Relaxed structures from a DFT study of these cases:
- Mo in place of one Cu atom in the top plane of the Cu(111) surface
- Mo in place of one Cu atom 2.1 Å below the Cu(111) surface
- Mo in place of one Cu atom 4.1 Å below the Cu(111) surface

They can include metastable forms, forms that only their symmetry keeps from distorting, and reference structures, such as a clean host or a free molecule. Many lattices were held, and may come from another functional. Learned potentials proposed many of the starting structures, and made any amorphous part.

A slab (53 Cu and 1 Mo atoms), relaxed in rev-vdW-DF2 with the first 18 atoms held:
54
Lattice="7.6515 0 0 -3.8258 6.6264 0 0 0 23.9" pbc="T T F"
Cu 0 0 5.5
Cu 2.55 0 5.5
Cu 5.101 0 5.5
Cu -1.275 2.209 5.5
Cu 1.275 2.209 5.5
Cu 3.826 2.209 5.5
Cu -2.55 4.418 5.5
Cu 0 4.418 5.5
Cu 2.55 4.418 5.5
Cu 0 1.472 7.583
Cu 2.551 1.472 7.583
Cu 5.101 1.472 7.583
Cu -1.275 3.681 7.583
Cu 1.275 3.681 7.583
Cu 3.826 3.681 7.583
Cu -2.551 5.89 7.583
Cu 0 5.89 7.583
Cu 2.55 5.89 7.583
Cu 1.274 0.736 9.652
Cu 3.824 0.738 9.668
Cu 6.375 0.738 9.668
Cu -0.003 2.943 9.668
Cu 2.551 2.942 9.668
Cu 5.1 2.944 9.673
Cu -1.279 5.152 9.668
Cu 1.273 5.153 9.664
Cu 3.827 5.152 9.668
Cu 0.003 0.001 11.741
Cu 2.543 0.002 11.74
Cu 5.098 0.001 11.744
Cu 1.273 2.201 11.74
Cu -0.006 4.414 11.744
Cu 2.55 4.414 11.744
Cu 3.826 2.209 11.766
Cu 6.371 2.209 11.766
Cu 5.099 4.412 11.766
Cu -0.001 1.469 13.843
Cu 2.544 1.468 13.842
Cu 1.271 3.672 13.817
Cu -2.554 5.89 13.843
Cu -0.01 5.891 13.817
Cu 2.552 5.89 13.816
Cu 5.097 1.472 13.861
Cu -1.281 3.678 13.862
Cu 3.823 3.677 13.861
Cu 1.271 0.733 15.931
Cu 3.81 0.746 15.944
Cu 6.381 0.746 15.943
Cu -0.012 2.926 15.944
Cu 2.551 2.925 15.943
Cu 5.096 2.941 15.944
Cu -1.297 5.152 15.944
Mo 1.27 5.15 15.915
Cu 3.837 5.152 15.943

A slab (53 Cu and 1 Mo atoms), relaxed in rev-vdW-DF2 with the first 18 atoms held:
54
Lattice="7.6515 0 0 -3.8258 6.6264 0 0 0 23.9" pbc="T T F"
Cu 0 0 5.5
Cu 2.55 0 5.5
Cu 5.101 0 5.5
Cu -1.275 2.209 5.5
Cu 1.275 2.209 5.5
Cu 3.826 2.209 5.5
Cu -2.55 4.418 5.5
Cu 0 4.418 5.5
Cu 2.55 4.418 5.5
Cu 0 1.472 7.583
Cu 2.551 1.472 7.583
Cu 5.101 1.472 7.583
Cu -1.275 3.681 7.583
Cu 1.275 3.681 7.583
Cu 3.826 3.681 7.583
Cu -2.551 5.89 7.583
Cu 0 5.89 7.583
Cu 2.55 5.89 7.583
Cu 1.272 0.738 9.666
Cu 3.825 0.736 9.672
Cu 6.378 0.738 9.666
Cu -0.001 2.942 9.666
Cu 2.552 2.946 9.679
Cu 5.098 2.946 9.679
Cu -1.276 5.154 9.672
Cu 1.274 5.154 9.672
Cu 3.825 5.151 9.679
Cu 2.542 0.003 11.751
Cu 5.105 0.003 11.751
Cu 1.274 2.209 11.755
Cu 3.824 2.208 11.772
Cu 6.374 2.209 11.755
Cu -0.002 4.408 11.751
Cu 2.548 4.416 11.773
Cu 5.1 4.416 11.773
Cu 3.824 6.626 11.755
Cu -0.003 1.472 13.843
Cu 2.539 1.494 13.861
Cu 5.107 1.494 13.862
Cu -1.293 3.66 13.862
Cu 1.287 3.66 13.862
Cu 3.823 3.679 13.861
Cu -2.577 5.886 13.861
Mo -0.003 5.889 13.934
Cu 2.571 5.886 13.861
Cu 1.263 0.742 15.919
Cu 6.383 0.742 15.919
Cu -0.003 2.932 15.92
Cu 3.823 5.14 15.948
Cu 3.823 0.76 16.012
Cu 2.559 2.95 15.95
Cu 5.087 2.95 15.95
Cu -1.301 5.14 16.011
Cu 1.294 5.14 16.012

A slab (53 Cu and 1 Mo atoms), relaxed in rev-vdW-DF2 with the first 18 atoms held:
54
Lattice="7.6515 0 0 -3.8258 6.6264 0 0 0 23.9" pbc="T T F"
Cu 0 0 5.5
Cu 2.55 0 5.5
Cu 5.101 0 5.5
Cu -1.275 2.209 5.5
Cu 1.275 2.209 5.5
Cu 3.826 2.209 5.5
Cu -2.55 4.418 5.5
Cu 0 4.418 5.5
Cu 2.55 4.418 5.5
Cu 0 1.472 7.583
Cu 2.551 1.472 7.583
Cu 5.101 1.472 7.583
Cu -1.275 3.681 7.583
Cu 1.275 3.681 7.583
Cu 3.826 3.681 7.583
Cu -2.551 5.89 7.583
Cu 0 5.89 7.583
Cu 2.55 5.89 7.583
Cu 1.277 0.737 9.67
Cu 3.825 0.735 9.68
Cu 6.373 0.737 9.67
Cu -0.001 2.935 9.662
Cu 2.549 2.945 9.68
Cu 5.101 2.945 9.68
Cu -1.285 5.158 9.662
Cu 1.283 5.159 9.662
Cu 3.825 5.15 9.67
Cu 2.541 0.019 11.779
Cu 5.108 0.019 11.779
Cu 1.287 2.19 11.779
Cu 3.825 2.208 11.77
Cu 6.362 2.19 11.779
Mo -0.001 4.416 11.812
Cu 2.571 4.414 11.779
Cu 5.078 4.414 11.779
Cu 3.825 6.625 11.764
Cu -0.001 1.475 13.865
Cu 2.555 1.475 13.882
Cu 5.094 1.475 13.881
Cu -1.292 3.671 13.927
Cu 1.289 3.671 13.927
Cu 3.824 3.673 13.881
Cu -2.549 5.887 13.865
Cu -0.002 5.906 13.927
Cu 2.546 5.887 13.865
Cu 1.272 0.735 15.928
Cu 6.376 0.735 15.928
Cu 3.824 5.154 15.928
Cu 3.824 0.736 15.963
Cu -0.002 2.938 15.976
Cu 2.549 2.944 15.963
Cu 5.099 2.944 15.963
Cu -1.282 5.156 15.975
Cu 1.279 5.156 15.975
